Relaxed point defects in HfNI (Pmmn)

Each is one defect in a periodic cell, named by the atoms that it adds and removes. Nearby atoms may have rearranged, and its site needn't be the most stable one. Unless it was free, the lattice is the bulk crystal's, which may come from another functional.

One interstitial H atom (HHf16I16N16, charge +1), loosely relaxed in r2SCAN+rVV10:
49
Lattice="7.3986 8.1854 0 7.3986 -8.1854 0 7.3986 0 -9.4074" pbc="T T T"
N 12.018 -5.121 -9.158
N 8.314 -1.07 -9.217
N 12.014 -1.029 -9.204
N 15.709 -0.969 -9.217
N 19.409 -1.028 -9.198
N 12.006 3.065 -9.16
N 15.709 3.073 -9.207
N 15.708 -5.114 -8.955
Hf 12.007 -3.05 -8.581
Hf 15.704 -2.907 -8.572
Hf 8.317 0.863 -8.574
Hf 12.01 1.006 -8.58
Hf 15.708 1.048 -8.597
Hf 19.407 1.006 -8.58
Hf 12.015 5.138 -8.581
Hf 15.71 5.09 -8.599
H 15.712 -5.113 -7.909
I 10.144 -3.404 -6.338
I 13.846 -2.723 -6.315
I 10.143 0.67 -6.317
I 17.553 0.711 -6.338
I 6.446 1.316 -6.307
I 13.845 1.359 -6.335
I 10.153 4.815 -6.307
I 13.842 5.427 -6.332
I 4.618 -0.718 -3.152
I 11.995 -4.817 -3.08
I 8.321 -1.329 -3.134
I 15.729 -1.323 -3.134
I 12.018 -0.715 -3.136
I 8.312 2.774 -3.118
I 12.044 3.371 -3.078
I 8.326 -5.414 -3
Hf 2.779 -1.044 -0.885
Hf 6.447 -0.999 -0.886
Hf 10.176 -1.005 -0.882
Hf 13.847 -1.039 -0.883
Hf 6.456 3.071 -0.862
Hf 10.168 3.067 -0.86
Hf 6.419 -5.115 -0.78
Hf 10.205 -5.107 -0.78
N 6.447 1.024 -0.265
N 10.173 1.031 -0.262
N 6.447 5.106 -0.263
N 10.173 5.114 -0.265
N 6.487 -3.06 -0.245
N 10.138 -3.05 -0.244
N 2.741 1.012 -0.242
N 13.877 0.999 -0.242

One interstitial H atom (HHf16I16N16, charge -1), relaxed in r2SCAN+rVV10:
49
Lattice="7.3986 8.1854 0 7.3986 -8.1854 0 7.3986 0 -9.4074" pbc="T T T"
N 11.98 -5.134 -9.185
N 12.074 3.051 -9.188
N 15.726 -1.108 -9.064
N 8.327 -0.974 -9.065
N 12.027 -1.04 -9.099
N 19.424 -1.041 -9.098
N 15.726 3.052 -9.107
Hf 12.015 -3.104 -8.567
Hf 12.041 1.022 -8.565
Hf 15.726 0.971 -8.551
Hf 19.412 1.021 -8.563
Hf 12.039 5.081 -8.567
Hf 15.726 5.136 -8.55
Hf 15.726 -3.355 -8.547
Hf 8.327 1.274 -8.547
H 15.721 -5.142 -7.4
I 10.176 -3.131 -6.278
I 13.842 -2.974 -6.276
I 6.436 0.908 -6.273
I 10.217 0.899 -6.275
I 13.883 1.043 -6.278
I 17.565 1.016 -6.274
I 13.882 5.083 -6.276
I 10.215 5.18 -6.272
I 8.326 -5.064 -3.298
I 12.104 -5.195 -3.184
I 11.959 2.989 -3.176
I 8.318 3.127 -3.113
I 4.623 -1.097 -3.038
I 12.027 -1.096 -3.037
I 8.327 -1.004 -3.041
I 15.726 -0.948 -3.045
Hf 6.397 -5.134 -0.986
Hf 10.258 -5.134 -0.988
Hf 6.518 3.052 -0.805
Hf 10.137 3.052 -0.805
Hf 6.509 -1.088 -0.742
Hf 10.146 -1.088 -0.742
Hf 2.748 -0.994 -0.742
Hf 13.906 -0.994 -0.742
N 8.328 -5.136 -0.221
N 6.454 -3.15 -0.233
N 10.201 -3.15 -0.233
N 6.503 0.988 -0.241
N 10.152 0.988 -0.24
N 2.805 1.067 -0.232
N 13.849 1.067 -0.231
N 6.503 5.115 -0.24
N 10.153 5.115 -0.24

One interstitial H atom (HHf16I16N16, atomic moments summing to 0.6 μB), relaxed in r2SCAN+rVV10:
49
Lattice="7.3986 8.1854 0 7.3986 -8.1854 0 7.3986 0 -9.4074" pbc="T T T"
N 12.004 -5.101 -9.175
N 15.693 -5.092 -9.237
N 12.013 -1.007 -9.164
N 15.708 -1.024 -9.174
N 19.41 -1.008 -9.159
N 12.018 3.083 -9.166
N 15.708 3.072 -9.169
N 8.307 -1.014 -9.146
Hf 12.011 -3.065 -8.586
Hf 15.704 -3.065 -8.596
Hf 12.031 1.031 -8.574
Hf 15.712 1.03 -8.587
Hf 19.408 1.033 -8.581
Hf 8.31 1.082 -8.553
Hf 12.018 5.123 -8.579
Hf 15.71 5.131 -8.573
H 9.076 2.177 -7.023
I 10.185 -3.47 -6.311
I 13.883 -2.762 -6.312
I 17.55 0.672 -6.315
I 6.441 1.283 -6.28
I 13.876 1.365 -6.306
I 10.181 4.775 -6.311
I 13.884 5.428 -6.299
I 10.245 0.435 -6.248
I 11.995 -5.443 -3.106
I 8.301 -4.778 -3.127
I 12.007 -1.356 -3.098
I 4.585 -1.337 -3.095
I 8.297 -0.691 -3.103
I 15.695 -0.673 -3.088
I 11.977 2.751 -3.12
I 8.29 3.414 -3.11
Hf 6.449 -5.107 -0.863
Hf 10.169 -5.107 -0.843
Hf 2.75 -1.002 -0.809
Hf 6.456 -1.015 -0.838
Hf 10.166 -1.019 -0.831
Hf 13.871 -1.001 -0.815
Hf 6.465 3.086 -0.833
Hf 10.157 3.08 -0.833
N 6.453 -3.063 -0.259
N 10.169 -3.059 -0.245
N 6.461 1.028 -0.249
N 10.16 1.035 -0.249
N 13.854 1.041 -0.241
N 2.769 1.051 -0.206
N 6.466 5.123 -0.243
N 10.159 5.135 -0.242
